Relaxed structures from a DFT study of Al(acac)I adsorbed on Al/Ni-terminated NiAl(110)

They can include metastable forms and reference structures, such as a clean host or a free molecule. Learned potentials proposed many of the starting structures, and made any amorphous part.

A slab (Al33C5H7INi32O2), relaxed in rev-vdW-DF2 with the first 32 atoms held:
80
Lattice="9.9787 0 0 -3.3262 9.408 0 0 0 25" pbc="T T F"
Ni 0 0 6
Al 2.495 0 6
Ni 4.989 0 6
Al 7.484 0 6
Al -0.832 2.352 6
Ni 1.663 2.352 6
Al 4.158 2.352 6
Ni 6.652 2.352 6
Ni -1.663 4.704 6
Al 0.832 4.704 6
Ni 3.326 4.704 6
Al 5.821 4.704 6
Al -2.495 7.056 6
Ni 0 7.056 6
Al 2.495 7.056 6
Ni 4.989 7.056 6
Al 0.832 1.176 8.037
Ni 3.326 1.176 8.037
Al 5.821 1.176 8.037
Ni 8.316 1.176 8.037
Ni 0 3.528 8.037
Al 2.495 3.528 8.037
Ni 4.989 3.528 8.037
Al 7.484 3.528 8.037
Al -0.832 5.88 8.037
Ni 1.663 5.88 8.037
Al 4.158 5.88 8.037
Ni 6.653 5.88 8.037
Ni -1.663 8.232 8.037
Al 0.832 8.232 8.037
Ni 3.326 8.232 8.037
Al 5.821 8.232 8.037
Ni 6.656 2.345 10.033
Ni 1.664 2.361 10.034
Al 4.158 2.351 10.047
Ni -1.656 4.706 10.032
Ni 3.333 4.708 10.024
Al 2.49 7.051 10.027
Ni 4.973 7.055 10.039
Al 7.48 7.057 10.047
Ni 1.672 9.4 10.028
Ni 6.641 9.406 10.033
Al 2.483 0.01 10.056
Al -0.83 2.351 10.064
Al 0.84 4.712 10.091
Al 5.834 4.696 10.052
Ni 0.007 7.05 10.067
Al 4.154 9.403 10.08
Ni 3.317 1.215 11.975
Ni 8.313 1.178 11.997
Ni -0.007 3.523 11.992
Ni 4.994 3.503 11.972
Ni 6.675 5.883 11.972
Ni 1.718 5.967 12.035
Ni -1.696 8.225 11.972
Ni 3.261 8.161 12.021
Al 4.211 5.833 12.117
Al 0.771 8.301 12.111
Al 0.826 1.179 12.164
Al 5.82 1.163 12.16
Al 7.487 3.525 12.157
Al 2.487 3.554 12.163
Al -0.828 5.877 12.198
Al 5.796 8.229 12.17
Al 2.597 7.185 14.185
H 6.47 5.245 14.769
O 3.892 6.112 14.937
H 8.032 1.451 15.054
O 3.044 8.674 15.169
I 0.333 6.499 15.352
C 4.986 6.55 15.497
C 4.225 8.899 15.649
C 6.029 5.519 15.75
C 5.204 7.901 15.792
C 7.843 0.91 16.003
H 5.569 4.607 16.155
H 6.164 8.18 16.223
H 6.83 5.88 16.406
H 6.963 1.374 16.47
H 8.726 1.015 16.644

A slab (Al33C5H7INi32O2), relaxed in rev-vdW-DF2 with the first 32 atoms held:
80
Lattice="9.9787 0 0 -3.3262 9.408 0 0 0 25" pbc="T T F"
Ni 0 0 6
Al 2.495 0 6
Ni 4.989 0 6
Al 7.484 0 6
Al -0.832 2.352 6
Ni 1.663 2.352 6
Al 4.158 2.352 6
Ni 6.652 2.352 6
Ni -1.663 4.704 6
Al 0.832 4.704 6
Ni 3.326 4.704 6
Al 5.821 4.704 6
Al -2.495 7.056 6
Ni 0 7.056 6
Al 2.495 7.056 6
Ni 4.989 7.056 6
Al 0.832 1.176 8.037
Ni 3.326 1.176 8.037
Al 5.821 1.176 8.037
Ni 8.316 1.176 8.037
Ni 0 3.528 8.037
Al 2.495 3.528 8.037
Ni 4.989 3.528 8.037
Al 7.484 3.528 8.037
Al -0.832 5.88 8.037
Ni 1.663 5.88 8.037
Al 4.158 5.88 8.037
Ni 6.653 5.88 8.037
Ni -1.663 8.232 8.037
Al 0.832 8.232 8.037
Ni 3.326 8.232 8.037
Al 5.821 8.232 8.037
Ni 6.675 2.341 10.046
Al 4.162 2.352 10.049
Ni -1.663 4.708 10.032
Ni 3.331 4.701 10.026
Ni -0.005 7.052 10.03
Ni 4.986 7.054 10.035
Ni 1.665 9.402 10.025
Ni 9.971 0.019 10.057
Ni 1.658 2.349 10.059
Al -0.825 2.361 10.053
Al 0.834 4.707 10.065
Al 5.823 4.702 10.055
Al 2.489 7.049 10.059
Al 7.481 7.058 10.054
Al -0.831 9.405 10.059
Al 4.156 9.399 10.052
Ni 3.332 1.185 11.973
Ni 8.326 1.179 12.012
Ni 0.003 3.53 11.985
Ni 4.987 3.527 11.976
Ni 1.662 5.883 11.997
Ni 6.652 5.877 11.985
Ni -1.665 8.224 11.973
Ni 3.315 8.217 11.975
Al 5.815 1.173 12.129
Al 5.823 8.224 12.145
Al 0.847 1.164 12.229
Al 2.502 3.542 12.159
Al 7.478 3.531 12.153
Al -0.83 5.879 12.172
Al 4.156 5.875 12.158
Al 0.825 8.232 12.152
Al 8.437 1.239 14.32
H 5.042 3.825 14.853
H 2.554 7.256 15.068
O 7.386 2.489 15.157
O 4.424 9.214 15.238
I 0.857 1.453 15.371
C 6.189 2.219 15.594
C 3.202 9.175 15.67
C 5.721 0.911 15.791
C 5.315 3.4 15.84
C 2.682 7.819 16.011
H 4.698 0.782 16.142
H 4.397 3.139 16.38
H 5.876 4.179 16.375
H 1.72 7.855 16.536
H 3.427 7.275 16.61

A slab (Al33C5H7INi32O2), relaxed in rev-vdW-DF2 with the first 32 atoms held:
80
Lattice="9.9787 0 0 -3.3262 9.408 0 0 0 25" pbc="T T F"
Ni 0 0 6
Al 2.495 0 6
Ni 4.989 0 6
Al 7.484 0 6
Al -0.832 2.352 6
Ni 1.663 2.352 6
Al 4.158 2.352 6
Ni 6.652 2.352 6
Ni -1.663 4.704 6
Al 0.832 4.704 6
Ni 3.326 4.704 6
Al 5.821 4.704 6
Al -2.495 7.056 6
Ni 0 7.056 6
Al 2.495 7.056 6
Ni 4.989 7.056 6
Al 0.832 1.176 8.037
Ni 3.326 1.176 8.037
Al 5.821 1.176 8.037
Ni 8.316 1.176 8.037
Ni 0 3.528 8.037
Al 2.495 3.528 8.037
Ni 4.989 3.528 8.037
Al 7.484 3.528 8.037
Al -0.832 5.88 8.037
Ni 1.663 5.88 8.037
Al 4.158 5.88 8.037
Ni 6.653 5.88 8.037
Ni -1.663 8.232 8.037
Al 0.832 8.232 8.037
Ni 3.326 8.232 8.037
Al 5.821 8.232 8.037
Ni 9.97 0.007 10.025
Ni 1.669 2.36 10.034
Ni -1.662 4.704 10.034
Ni 3.33 4.701 10.027
Ni 4.983 7.047 10.033
Ni -0.005 7.059 10.038
Ni 1.663 9.406 10.033
Al 4.153 9.396 10.049
Al 2.497 -0.001 10.058
Ni 6.676 2.335 10.07
Al -0.823 2.36 10.051
Al 4.165 2.352 10.058
Al 0.834 4.71 10.064
Al 5.823 4.696 10.058
Al -2.493 7.053 10.057
Al 2.489 7.051 10.064
Ni 3.333 1.179 11.987
Ni 8.333 1.159 12.005
Ni 0.004 3.534 11.983
Ni 4.996 3.523 11.983
Ni 1.663 5.879 11.996
Ni 6.651 5.869 11.985
Ni -1.658 8.229 11.982
Ni 3.322 8.226 11.982
Al 0.845 1.173 12.124
Al 5.83 8.217 12.113
Al 5.822 1.17 12.178
Al 2.501 3.532 12.165
Al 7.49 3.526 12.181
Al -0.832 5.879 12.173
Al 4.154 5.872 12.162
Al 0.832 8.232 12.172
Al 8.588 0.951 14.316
O 0.249 1.414 15.011
H 2.966 1.353 14.959
H 6.127 6.063 14.989
O 5.274 8.661 15.025
C 1.093 0.635 15.626
C 6.257 8.07 15.638
I 6.823 2.267 15.684
C 2.422 1.242 15.918
C 6.046 6.625 15.94
C -2.512 8.708 15.941
H 2.295 2.255 16.328
H 5.028 6.462 16.32
H -1.74 8.128 16.443
H 3.029 0.627 16.593
H 6.789 6.227 16.64

A slab (Al33C5H7INi32O2), relaxed in rev-vdW-DF2 with the first 32 atoms held:
80
Lattice="9.9787 0 0 -3.3262 9.408 0 0 0 25" pbc="T T F"
Ni 0 0 6
Al 2.495 0 6
Ni 4.989 0 6
Al 7.484 0 6
Al -0.832 2.352 6
Ni 1.663 2.352 6
Al 4.158 2.352 6
Ni 6.652 2.352 6
Ni -1.663 4.704 6
Al 0.832 4.704 6
Ni 3.326 4.704 6
Al 5.821 4.704 6
Al -2.495 7.056 6
Ni 0 7.056 6
Al 2.495 7.056 6
Ni 4.989 7.056 6
Al 0.832 1.176 8.037
Ni 3.326 1.176 8.037
Al 5.821 1.176 8.037
Ni 8.316 1.176 8.037
Ni 0 3.528 8.037
Al 2.495 3.528 8.037
Ni 4.989 3.528 8.037
Al 7.484 3.528 8.037
Al -0.832 5.88 8.037
Ni 1.663 5.88 8.037
Al 4.158 5.88 8.037
Ni 6.653 5.88 8.037
Ni -1.663 8.232 8.037
Al 0.832 8.232 8.037
Ni 3.326 8.232 8.037
Al 5.821 8.232 8.037
Ni 0.004 0.002 10.032
Ni 1.661 2.346 10.03
Ni 3.32 4.704 10.025
Al 5.82 4.708 10.049
Ni 8.311 4.708 10.026
Ni 0 7.052 10.035
Ni 4.972 7.073 10.046
Al 7.491 0.009 10.052
Ni 6.651 2.345 10.059
Al -0.83 2.356 10.065
Al 4.155 2.351 10.059
Al 0.827 4.696 10.059
Al 2.487 7.051 10.053
Al 7.482 7.057 10.055
Al -0.829 9.405 10.054
Ni 1.684 9.406 10.057
Ni 3.32 1.17 11.973
Ni 8.316 1.178 11.985
Ni 0.004 3.527 11.996
Ni 4.997 3.537 11.973
Ni 1.654 5.864 11.976
Ni 6.654 5.877 11.975
Ni -1.665 8.23 11.985
Ni 3.327 8.245 12.012
Al 4.158 5.874 12.13
Al 0.825 8.23 12.146
Al 0.831 1.176 12.172
Al 5.804 1.187 12.227
Al 2.498 3.521 12.152
Al 7.496 3.539 12.159
Al -0.834 5.876 12.157
Al 5.828 8.227 12.151
Al 3.367 8.383 14.319
H 6.968 6.081 14.835
H 1.065 4.826 15.081
O 4.91 7.831 15.145
O 2.267 7.245 15.246
I 6.073 1.303 15.37
C 5.073 6.616 15.584
C 2.655 6.085 15.674
C 4.008 5.724 15.787
C 6.483 6.204 15.825
C 1.565 5.128 16.021
H 4.244 4.72 16.138
H 7.027 7.005 16.346
H 6.559 5.258 16.375
H 1.936 4.231 16.53
H 0.808 5.634 16.637

A slab (Al33C5H7INi32O2), relaxed in rev-vdW-DF2 with the first 32 atoms held:
80
Lattice="9.9787 0 0 -3.3262 9.408 0 0 0 25" pbc="T T F"
Ni 0 0 6
Al 2.495 0 6
Ni 4.989 0 6
Al 7.484 0 6
Al -0.832 2.352 6
Ni 1.663 2.352 6
Al 4.158 2.352 6
Ni 6.652 2.352 6
Ni -1.663 4.704 6
Al 0.832 4.704 6
Ni 3.326 4.704 6
Al 5.821 4.704 6
Al -2.495 7.056 6
Ni 0 7.056 6
Al 2.495 7.056 6
Ni 4.989 7.056 6
Al 0.832 1.176 8.037
Ni 3.326 1.176 8.037
Al 5.821 1.176 8.037
Ni 8.316 1.176 8.037
Ni 0 3.528 8.037
Al 2.495 3.528 8.037
Ni 4.989 3.528 8.037
Al 7.484 3.528 8.037
Al -0.832 5.88 8.037
Ni 1.663 5.88 8.037
Al 4.158 5.88 8.037
Ni 6.653 5.88 8.037
Ni -1.663 8.232 8.037
Al 0.832 8.232 8.037
Ni 3.326 8.232 8.037
Al 5.821 8.232 8.037
Ni 4.986 0.012 10.032
Al 7.48 0.005 10.047
Ni 1.667 2.352 10.033
Ni 6.646 2.37 10.04
Al 0.83 4.704 10.047
Ni 3.334 4.699 10.027
Al 5.823 4.713 10.028
Ni 8.313 4.697 10.025
Ni -0.011 7.052 10.034
Ni 6.651 9.401 10.032
Al 2.494 0 10.063
Al -0.822 2.344 10.053
Al 4.159 2.357 10.079
Al 7.477 7.046 10.093
Al 2.479 7.065 10.056
Ni 4.995 7.053 10.067
Ni 3.319 1.179 11.995
Ni 8.316 1.155 11.974
Ni 0.02 3.534 11.974
Ni 5.028 3.614 12.017
Ni 6.584 5.801 12.039
Ni 1.619 5.877 11.974
Ni -1.663 8.243 11.992
Ni 3.319 8.267 11.972
Al 7.541 3.495 12.122
Al 4.069 5.916 12.109
Al 0.83 1.176 12.158
Al 5.811 1.201 12.169
Al 2.502 3.535 12.159
Al -0.861 5.88 12.163
Al 0.824 8.238 12.164
Al 5.822 8.231 12.195
Al 5.692 4.538 14.188
H 8.765 1.503 14.786
O 7.114 3.653 14.952
H 2.87 1.363 15.056
O 4.41 3.645 15.165
I 5.625 6.901 15.353
C 7.039 2.475 15.508
C 4.568 2.456 15.651
C 5.824 1.843 15.799
C 8.345 1.809 15.767
C 3.313 1.731 16.004
H 5.86 0.844 16.231
H 9.053 2.529 16.202
H 8.248 0.922 16.403
H 2.588 2.423 16.453
H 3.491 0.871 16.66

A slab (Al33C5H7INi32O2), relaxed in rev-vdW-DF2 with the first 32 atoms held:
80
Lattice="9.9787 0 0 -3.3262 9.408 0 0 0 25" pbc="T T F"
Ni 0 0 6
Al 2.495 0 6
Ni 4.989 0 6
Al 7.484 0 6
Al -0.832 2.352 6
Ni 1.663 2.352 6
Al 4.158 2.352 6
Ni 6.652 2.352 6
Ni -1.663 4.704 6
Al 0.832 4.704 6
Ni 3.326 4.704 6
Al 5.821 4.704 6
Al -2.495 7.056 6
Ni 0 7.056 6
Al 2.495 7.056 6
Ni 4.989 7.056 6
Al 0.832 1.176 8.037
Ni 3.326 1.176 8.037
Al 5.821 1.176 8.037
Ni 8.316 1.176 8.037
Ni 0 3.528 8.037
Al 2.495 3.528 8.037
Ni 4.989 3.528 8.037
Al 7.484 3.528 8.037
Al -0.832 5.88 8.037
Ni 1.663 5.88 8.037
Al 4.158 5.88 8.037
Ni 6.653 5.88 8.037
Ni -1.663 8.232 8.037
Al 0.832 8.232 8.037
Ni 3.326 8.232 8.037
Al 5.821 8.232 8.037
Al 2.487 0.006 10.044
Ni 1.67 2.359 10.03
Al 4.155 2.356 10.036
Ni -1.657 4.711 10.031
Al 0.827 4.697 10.05
Ni 3.313 4.714 10.043
Al 5.831 4.695 10.043
Ni 0.017 7.048 10.046
Al -2.486 7.054 10.037
Ni 9.959 0.005 10.063
Ni 6.667 2.332 10.061
Al -0.828 2.355 10.082
Al 2.503 7.065 10.068
Ni 4.975 7.064 10.054
Ni 1.678 9.393 10.055
Al 4.149 9.392 10.107
Ni 3.312 1.205 11.975
Ni 8.338 1.207 12.03
Ni 5 3.508 11.966
Ni 0.024 3.56 12.002
Ni 1.653 5.869 12.017
Ni 6.688 5.873 11.972
Ni -1.68 8.235 11.967
Al 0.853 1.199 12.148
Al 5.763 1.202 12.101
Al 4.228 5.814 12.092
Al 5.871 8.181 12.103
Al 0.752 8.273 12.103
Al 2.506 3.537 12.179
Al 7.5 3.551 12.152
Al -0.826 5.892 12.181
Ni 3.246 8.115 12.18
Al 2.268 6.71 14.036
I 7.581 0.054 14.369
O 3.437 5.942 15.205
O 1.271 7.507 15.334
C 3.638 6.29 16.439
H 5.739 6 16.506
C 1.639 7.73 16.561
H 4.045 0.215 16.826
H 4.796 4.59 16.99
C 4.847 5.686 17.075
C 2.792 7.171 17.128
H -0.287 8.254 17.302
C 0.742 8.644 17.33
H 4.958 5.976 18.126
H 3.033 7.418 18.16
H 1.064 8.772 18.369
